Relaxed structures from a DFT study of randomly placed Si atoms on Mo sites in MoSi2 (I4/mmm); 12.2 per 100 lattice sites, or 37% of the Mo sites

They can include metastable forms, forms that only their symmetry keeps from distorting, and reference structures, such as a clean host or a free molecule. Many lattices were held, and may come from another functional. Learned potentials proposed many of the starting structures, and made any amorphous part.

A periodic cell (40 Mo and 149 Si atoms), relaxed in PBEsol with the lattice free:
189
Lattice="-11.3787 4.8331 3.8362 6.6737 9.868 7.9195 1.5922 8.2596 -11.8606" pbc="T T T"
Si -1.32 8.289 -9.208
Si 1.221 8.006 -8.698
Mo 0.009 10.113 -7.865
Mo -0.026 13.177 -7.922
Si -0.26 6.459 -7.471
Si -3.705 10.559 -7.528
Si -6.125 10.746 -7.438
Si 1.741 11.589 -6.684
Si -4.867 14.707 -6.696
Si -1.617 8.407 -6.642
Si 1.978 8.916 -6.62
Si -1.569 11.716 -6.554
Si -8.542 12.497 -6.638
Si -6.159 12.744 -5.554
Si -3.583 12.8 -5.511
Si -0.155 9.961 -5.284
Si 3.257 13.656 -5.307
Si -2.98 6.462 -5.18
Si 0.121 7.011 -5.176
Si -6.446 9.865 -5.199
Si -3.317 9.878 -5.236
Si 3.531 10.093 -5.128
Si 0.151 13.039 -5.13
Si -0.773 15.749 -4.784
Si -7.557 14.364 -4.338
Si 1.667 11.279 -4.1
Si 4.561 12.034 -4.087
Mo -4.936 14.69 -4.07
Si 0.486 4.968 -4.033
Mo -4.796 8.141 -4.029
Si -2.297 14.186 -4.019
Mo 1.533 14.936 -3.969
Mo -1.659 8.337 -3.946
Mo 1.624 8.605 -3.871
Mo -4.866 11.437 -3.856
Mo -1.756 11.527 -3.935
Mo -7.935 11.692 -3.931
Si 5.421 14.781 -3.863
Si -9.664 9.846 -3.592
Si 0.655 17.252 -3.527
Si -6.66 16.371 -2.918
Si -0.025 3.097 -2.656
Si -3.116 6.474 -2.707
Si -0.069 6.793 -2.661
Si -6.597 9.758 -2.724
Si 3.42 13.621 -2.69
Si 3.451 16.18 -2.687
Si -3.411 16.425 -2.746
Si 1.601 19.272 -2.728
Si -3.324 9.816 -2.613
Si -0.122 9.999 -2.593
Si 3.443 10.009 -2.453
Si -3.446 12.91 -2.487
Si -6.293 13.058 -2.55
Si 0.07 13.296 -2.532
Si 6.812 16.3 -2.4
Si -0.767 19.503 -2.254
Si -1.176 17.035 -1.796
Si 1.925 11.902 -1.66
Si -1.755 14.674 -1.56
Si -4.988 17.914 -1.526
Si -4.832 4.87 -1.398
Si -1.576 4.928 -1.413
Si -8.211 7.865 -1.401
Si -4.756 7.995 -1.444
Si -8.24 11.836 -1.426
Si 1.681 4.95 -1.348
Si 1.539 8.141 -1.347
Si -1.651 8.251 -1.298
Si -1.733 11.371 -1.265
Si 5.43 14.599 -1.309
Si -4.77 14.82 -1.318
Si -5.004 11.388 -1.232
Si 1.832 14.971 -1.219
Si 4.927 11.357 -1.073
Si 2.82 18.493 -0.88
Si -3.178 19.997 -0.485
Si -8.578 9.859 -0.153
Si 0.84 10.209 -0.203
Si -2.921 17.659 -0.202
Si 0.207 18.343 -0.214
Mo -3.182 3.355 -0.055
Mo -6.477 6.484 -0.111
Mo -0.007 6.51 -0.065
Mo 3.565 13.31 -0.083
Mo 3.863 16.374 -0.053
Mo 0.052 3.362 -0.039
Mo -3.234 6.503 -0.028
Mo 3.264 6.633 -0.016
Si -6.134 9.457 -0.027
Mo -3.304 9.771 0.023
Mo -3.257 13.098 -0.02
Mo -6.439 13.193 0.009
Si 3.246 9.443 0.1
Si -0.354 12.859 0.108
Si 0.175 15.876 0.229
Si -8.151 4.789 1.17
Si -4.868 4.842 1.207
Si -8.217 7.887 1.212
Si -1.57 8.175 1.169
Si -8.095 11.709 1.231
Si 1.934 11.94 1.178
Si -1.688 14.745 1.204
Si -1.519 1.792 1.301
Si -1.597 4.912 1.276
Si 1.653 4.958 1.267
Si -4.789 7.953 1.31
Si 1.495 8.066 1.286
Si -4.853 11.492 1.279
Si 5.03 11.459 1.338
Si -4.784 14.753 1.277
Si 2.048 14.797 1.347
Si -4.802 17.301 1.255
Si 1.991 17.549 1.311
Si -1.706 11.25 1.419
Si 5.161 14.584 1.494
Si -1.338 17.994 1.631
Si -2.303 20.127 2.021
Si 0.314 10.092 2.246
Si -6.534 3.435 2.474
Si -6.507 6.476 2.53
Si -3.205 3.317 2.625
Si 0.004 3.384 2.636
Si -3.329 6.347 2.609
Si -9.792 6.448 2.577
Si -0.019 6.502 2.585
Si 3.234 6.621 2.604
Si -3.429 9.647 2.572
Si -6.484 9.768 2.559
Si 3.343 9.845 2.581
Si -6.367 13.044 2.589
Si -3.195 13.059 2.588
Si 0.19 13.211 2.585
Si -3.135 16.155 2.58
Si 6.663 12.892 2.664
Si 3.614 13.242 2.743
Si 0.211 16.387 2.74
Si -1.105 8.615 3.579
Mo -4.918 4.809 3.809
Mo -8.105 4.941 3.819
Mo -8.092 8.155 3.814
Mo 1.621 8.217 3.8
Mo 1.799 11.584 3.776
Mo 1.591 4.978 3.907
Mo -4.94 8.095 3.878
Mo 4.878 8.246 3.931
Si -2.115 11.165 3.92
Mo -4.923 11.386 3.861
Mo -4.726 14.595 3.946
Mo -1.439 14.675 3.906
Mo 1.889 14.779 3.915
Mo -4.675 17.717 3.921
Mo 4.992 11.42 3.967
Si -1.778 17.532 4.066
Si -2.635 7.17 4.782
Si -0.035 10.323 5.024
Si -9.736 6.639 5.107
Si -6.532 9.799 5.147
Si 3.207 9.888 5.083
Si -0.085 6.538 5.212
Si 3.151 6.687 5.165
Si -3.412 9.642 5.244
Si -6.374 12.999 5.192
Si -3.109 13.013 5.224
Si 0.237 13.167 5.159
Si 3.491 13.212 5.201
Si 0.259 16.315 5.219
Si -3.202 16.09 5.312
Si -8.09 8.202 6.422
Si 0.939 8.489 6.366
Si -5.049 8.181 6.522
Si 4.731 8.215 6.48
Si -4.869 11.416 6.468
Si 1.861 11.648 6.484
Si -4.79 14.574 6.538
Si -1.452 14.589 6.518
Si 4.984 11.616 6.565
Si -1.424 11.311 6.838
Si 2.803 9.375 7.454
Mo -3.392 9.799 7.745
Mo -6.588 9.848 7.801
Si 5.955 9.802 7.832
Mo -3.165 13.021 7.805
Mo 0.229 13.176 7.778
Mo -3.128 16.136 7.862
Si 2.56 11.177 8.928
Si -4.954 11.43 8.973
Si -4.782 14.582 9.133
Si -3.121 13.269 10.57

A periodic cell (40 Mo and 149 Si atoms), relaxed in PBEsol with the lattice free:
189
Lattice="-11.4662 4.8433 3.8571 6.5596 9.7556 7.6518 -1.5938 8.2825 -11.7072" pbc="T T T"
Si -3.275 9.601 -10.34
Si -1.544 8.193 -9.215
Si -1.821 11.32 -9.062
Si -8.149 11.436 -9.091
Si -4.816 11.424 -9.079
Mo -0.167 12.99 -7.993
Mo -0.058 9.875 -7.92
Mo -6.52 13.054 -7.861
Si -3.541 9.54 -7.794
Mo -6.491 9.833 -7.841
Mo -9.689 13.068 -7.82
Mo -3.297 13.062 -7.839
Si -1.386 8.046 -6.677
Si -1.661 11.445 -6.583
Si 1.453 11.581 -6.635
Si -1.693 14.663 -6.639
Si -4.997 8.122 -6.503
Si -11.442 11.539 -6.537
Si -8.147 11.454 -6.534
Si -4.948 11.531 -6.537
Si -4.828 14.572 -6.509
Si -8.122 14.75 -6.516
Si -3.204 6.661 -5.257
Si -9.668 9.752 -5.271
Si 0.039 9.863 -5.342
Si -3.25 13.045 -5.262
Si -0.073 13.073 -5.322
Si -3.281 16.278 -5.267
Si 0.154 6.596 -5.153
Si -6.495 9.842 -5.247
Si -3.237 9.847 -5.25
Si -6.552 13.06 -5.202
Si -9.666 13.193 -5.221
Si 3.453 16.422 -5.212
Si -0.304 16.533 -5.132
Mo 1.666 11.551 -4.089
Mo 1.587 14.741 -4.149
Mo -4.862 8.262 -3.985
Mo -1.575 8.291 -4.05
Mo -4.88 11.437 -3.98
Mo -1.617 11.489 -3.965
Mo -1.655 14.654 -3.995
Si -8.344 15.224 -3.998
Mo -4.929 17.876 -3.995
Mo -1.562 5.015 -3.902
Mo -8.113 8.244 -3.918
Si -11.14 11.153 -3.857
Mo -8.153 11.384 -3.927
Mo -4.862 14.633 -3.914
Si 0.085 9.935 -2.802
Si -9.571 13.29 -2.751
Si 3.161 13.348 -2.792
Si -0.03 16.276 -2.769
Si 3.255 16.337 -2.81
Si 0.086 6.629 -2.66
Si -3.131 6.722 -2.726
Si -6.52 9.854 -2.675
Si -3.24 9.862 -2.675
Si -6.524 13.071 -2.664
Si -3.268 13.058 -2.687
Si 0.034 13.126 -2.717
Si -6.494 16.199 -2.686
Si -3.213 16.295 -2.733
Si -3.42 19.549 -2.738
Si -6.422 6.677 -2.59
Si -9.663 9.734 -2.519
Si -0.073 3.35 -2.443
Si -8.321 18.103 -1.677
Si 1.516 17.868 -1.566
Si -1.563 8.349 -1.453
Si 1.771 11.6 -1.515
Si 1.609 14.798 -1.492
Si -1.588 17.96 -1.481
Si -4.926 8.341 -1.382
Si -5 11.406 -1.444
Si -1.609 14.691 -1.365
Si -4.812 17.919 -1.414
Si -4.789 21.26 -1.403
Si -1.725 4.969 -1.295
Si -7.972 8.085 -1.293
Si 1.642 8.21 -1.336
Si -1.453 11.407 -1.286
Si -8.124 11.489 -1.326
Si -8.07 14.733 -1.304
Si -4.894 14.801 -1.306
Si -4.506 4.942 -1.212
Si -3.32 6.926 -0.284
Si 0.312 9.884 -0.286
Si -3.405 12.673 -0.183
Mo 3.298 13.281 -0.205
Mo 0.038 16.36 -0.162
Mo 3.26 16.409 -0.21
Si -6.796 16.825 -0.235
Mo -6.473 19.567 -0.201
Mo -3.182 19.564 -0.182
Mo -9.888 6.572 -0.079
Si -9.861 9.324 -0.087
Mo -3.319 9.932 -0.087
Mo -9.763 13.12 -0.072
Mo 0.084 13.225 -0.101
Mo -3.138 16.366 -0.108
Mo -3.157 3.09 0.007
Si -0.12 6.433 -0.02
Mo -6.456 9.899 -0.04
Mo -6.442 13.072 -0.006
Si -0.452 3.053 0.116
Si -6.359 6.1 0.143
Si 3.343 9.348 0.289
Si 1.766 11.527 0.916
Si 1.344 4.564 1.03
Si -1.661 8.147 1.075
Si -8.161 11.419 1.149
Si 1.719 14.82 1.149
Si 4.912 14.765 1.13
Si -4.806 17.983 1.134
Si -1.542 17.968 1.121
Si -7.959 8.048 1.162
Si -4.974 8.2 1.23
Si -4.713 14.694 1.157
Si -1.555 14.719 1.18
Si -4.852 4.562 1.261
Si -1.727 4.821 1.276
Si -8.301 5 1.347
Si -4.95 11.384 1.323
Si -1.472 11.442 1.312
Si -8.112 14.705 1.262
Si 1.751 8.226 1.823
Si 3.064 6.207 2.318
Si -3.293 6.256 2.338
Si -6.648 16.511 2.264
Si -0.186 9.623 2.375
Si -9.745 9.674 2.373
Si -3.241 13.137 2.429
Si 3.332 13.208 2.448
Si -6.531 19.64 2.364
Si -9.736 6.675 2.49
Si -3.256 9.789 2.518
Si 0.267 13.25 2.483
Si -3.122 16.385 2.475
Si 0.061 16.352 2.482
Si -6.483 6.448 2.631
Si -0.005 6.486 2.57
Si -6.548 9.894 2.618
Si -6.396 13.057 2.627
Si 2.877 10.516 2.808
Si -8.367 11.428 3.597
Si -5.08 15.235 3.58
Si -11.206 5.216 3.701
Mo -1.834 7.914 3.713
Mo 5.051 11.529 3.748
Mo -4.844 18.105 3.699
Si -4.562 7.838 3.766
Mo -8.092 8.029 3.78
Mo -4.776 11.45 3.837
Si -1.396 12.047 3.845
Mo -1.427 14.776 3.823
Mo 1.801 14.826 3.81
Si 1.023 11.374 4.047
Si 1.773 8.519 4.192
Si 3.85 9.506 4.857
Si -0.329 9.597 4.947
Si -6.761 16.346 4.917
Si 2.843 6.437 4.953
Si -3.273 9.672 5.048
Si 3.346 13.013 4.992
Si -3.305 13.235 4.999
Si -3.201 16.352 5.003
Si -9.648 6.478 5.092
Si -6.491 9.769 5.073
Si -6.411 12.897 5.248
Si 0.205 13.371 5.376
Si -1.795 11.294 6.225
Si -4.991 17.878 6.218
Si -4.817 7.963 6.27
Si -8.306 8.214 6.34
Si 4.818 11.26 6.317
Si -4.663 11.401 6.348
Si 1.774 11.431 6.345
Si -4.989 14.631 6.251
Si -1.669 14.833 6.384
Mo 3.242 9.635 7.562
Si -6.037 9.676 7.601
Si 0.029 10.302 7.636
Si -6.717 12.245 7.624
Mo -3.178 13.055 7.647
Si -0.481 12.97 7.769
Si -4.861 14.584 8.816
Si 1.77 11.375 8.925
Si -4.77 11.444 8.975

A periodic cell (40 Mo and 149 Si atoms), relaxed in PBEsol with the lattice free:
189
Lattice="-4.8666 -5.0303 11.64 -9.7131 9.8773 -0.0676 -6.5838 -9.9307 -7.7472" pbc="T T T"
Si -14.649 -1.779 -6.606
Si -8.122 -8.203 -6.493
Si -11.494 -5.178 -6.527
Si -12.801 -3.467 -5.363
Si -9.764 -3.438 -5.355
Si -9.818 -6.697 -5.207
Si -6.569 -6.611 -5.233
Si -16.36 -0.042 -5.201
Si -13.133 0.047 -5.079
Si -14.256 -2.007 -4.154
Mo -14.609 -4.954 -3.975
Mo -11.397 -5.088 -3.948
Mo -8.203 -5.032 -3.911
Mo -4.921 -4.979 -3.87
Mo -14.69 1.706 -3.88
Mo -8.234 -8.256 -3.847
Mo -11.47 1.683 -3.841
Si -8.516 -1.287 -3.725
Si -11.526 -1.218 -3.669
Si -9.865 -3.28 -2.829
Si -16.201 -0.098 -2.783
Si -9.847 -9.913 -2.661
Si -13.008 -6.621 -2.681
Si -6.615 -6.54 -2.704
Si -12.863 -3.423 -2.723
Si -16.216 -3.134 -2.682
Si -9.734 3.352 -2.712
Si -9.795 -6.656 -2.617
Si -6.483 -3.333 -2.59
Si -3.314 -3.334 -2.587
Si -6.491 -0.029 -2.629
Si -13.074 3.317 -2.586
Si -9.927 0.227 -2.411
Si -13.218 0.248 -2.289
Si -14.537 -1.685 -1.604
Si -11.703 -8.361 -1.425
Si -14.467 -5.084 -1.382
Si -11.337 -4.92 -1.36
Si -8.251 -4.738 -1.389
Si -1.547 -1.819 -1.399
Si -18.261 -1.882 -1.349
Si -8.171 -1.569 -1.296
Si -4.939 -1.631 -1.338
Si -4.901 1.588 -1.281
Si -14.856 1.989 -1.264
Si -11.47 4.925 -1.334
Si -4.933 -4.888 -1.244
Si -11.543 -1.491 -1.164
Si -8.198 1.583 -1.173
Si -11.567 1.698 -1.229
Si -7.959 -8.68 -1.124
Si -10.13 -9.735 -0.254
Si -7.163 -6.611 -0.297
Si -10.232 -6.951 -0.182
Si -9.465 3.726 -0.18
Mo -9.688 6.542 -0.154
Mo -16.055 -6.688 -0.087
Mo -13.044 -3.36 -0.12
Mo -9.793 -3.156 -0.146
Si -16.417 -0.816 -0.109
Mo -6.536 3.254 -0.072
Mo -9.781 9.735 -0.052
Mo -12.94 -6.6 0.034
Mo -6.525 -3.155 -0.049
Mo -3.257 -3.187 -0.021
Si -2.95 -0.317 -0.042
Mo -6.543 -0.015 -0.005
Mo -3.31 3.22 -0.047
Mo -13.016 3.495 0.032
Mo -12.941 -10.126 0.059
Si -15.755 -3.386 0.086
Mo -9.783 -0.028 0.112
Si -13.922 0.824 0.51
Si -8.208 -4.696 1.127
Si -11.336 -11.838 1.23
Si -17.853 -5.22 1.195
Si -11.257 -4.925 1.168
Si -5 -4.873 1.215
Si -18.028 -2.156 1.168
Si -14.205 -1.528 1.205
Si -11.643 1.532 1.182
Si -4.919 1.635 1.223
Si -11.339 4.998 1.237
Si -7.931 5.075 1.189
Si -14.563 -8.427 1.258
Si -1.516 -1.818 1.343
Si -11.47 -1.705 1.299
Si -8.136 -1.598 1.296
Si -4.906 -1.626 1.257
Si -14.561 -5.183 1.357
Si -8.215 1.609 1.412
Si -11.458 -8.383 1.701
Si -8.122 -8.436 1.738
Si -9.629 -10.226 2.117
Si -6.7 -6.462 2.094
Si -9.609 -6.598 2.193
Si -16.321 -0.531 2.436
Si -9.59 3.463 2.354
Si -19.574 -3.673 2.537
Si -13.057 -3.48 2.544
Si -9.692 -3.204 2.467
Si -6.498 -3.183 2.548
Si -3.212 0.028 2.542
Si -15.107 1.515 2.479
Si -9.659 6.61 2.531
Si -16.188 -6.744 2.604
Si -16.278 -3.573 2.564
Si -3.261 -3.277 2.578
Si -6.469 0.01 2.584
Si -6.516 3.233 2.551
Si -12.906 -10.309 2.665
Si -12.878 -0.219 2.735
Si -9.939 -0.153 2.703
Si -13.024 3.646 2.667
Si -12.771 -6.366 2.772
Si -11.024 1.983 3.564
Si -14.728 -8.838 3.727
Si -10.994 -11.505 3.785
Si -5.367 -5.142 3.808
Mo -8.145 -4.849 3.775
Si -11.047 -4.731 3.792
Mo -17.946 -2.011 3.772
Mo -14.658 -1.973 3.849
Mo -4.838 1.63 3.811
Mo -11.235 5.069 3.808
Mo -17.924 -5.16 3.872
Mo -11.359 -1.946 3.946
Mo -8.121 -1.72 3.894
Mo -4.841 -1.627 3.853
Mo -1.682 -1.636 3.897
Mo -14.723 -5.083 3.95
Si -8.291 1.119 4.083
Si -8.008 -8.571 4.155
Si -11.526 -8.236 4.218
Si -13.576 1.72 4.224
Si -9.682 -6.657 4.962
Si -6.676 -6.746 5.028
Si -9.516 3.392 5.012
Si -13.048 -10.125 5.145
Si -19.566 -3.551 5.147
Si -3.304 -3.433 5.063
Si -6.525 -3.309 5.14
Si -16.188 -0.31 5.072
Si -9.76 -9.978 5.156
Si -16.242 -6.793 5.17
Si -13.086 -3.568 5.186
Si -16.361 -3.454 5.181
Si -13.023 -0.423 5.176
Si -6.447 -0.16 5.175
Si -9.632 -3.293 5.263
Si -10.015 -0.169 5.341
Si -13.202 -6.706 5.369
Si -12.684 3.607 5.356
Si -11.153 1.841 6.199
Si -4.97 -5.108 6.3
Si -14.844 1.45 6.321
Si -11.424 -5.235 6.424
Si -8.123 -5.052 6.384
Si -17.931 -1.791 6.385
Si -14.823 -4.953 6.497
Si -11.549 -2.011 6.506
Si -14.689 -1.874 6.469
Si -4.849 -1.855 6.457
Si -8.063 -1.697 6.521
Si -8.011 1.494 6.548
Si -10.928 5.189 6.485
Si -8.206 -8.412 6.552
Si -11.507 -8.258 6.696
Si -12.849 0.633 7.462
Mo -9.688 -6.68 7.694
Mo -6.555 -6.719 7.671
Mo -6.516 -3.459 7.731
Mo -16.347 -0.199 7.705
Mo -13.03 6.23 7.655
Mo -13.099 -3.51 7.806
Mo -9.716 -3.476 7.772
Si -10.018 -0.648 7.773
Si -13.15 3.432 7.818
Si -10.989 1.599 8.808
Si -14.73 1.43 8.881
Si -8.112 -5.063 9.006
Si -11.52 -2.014 9.047
Si -8.057 -1.844 9.029
Si -5.05 -5.061 9.063
Si -12.839 -0.003 9.925
Si -9.776 -0.253 10.208
Si -12.923 3.155 10.247
Si -6.376 -3.295 10.397
Mo -11.337 1.481 11.363
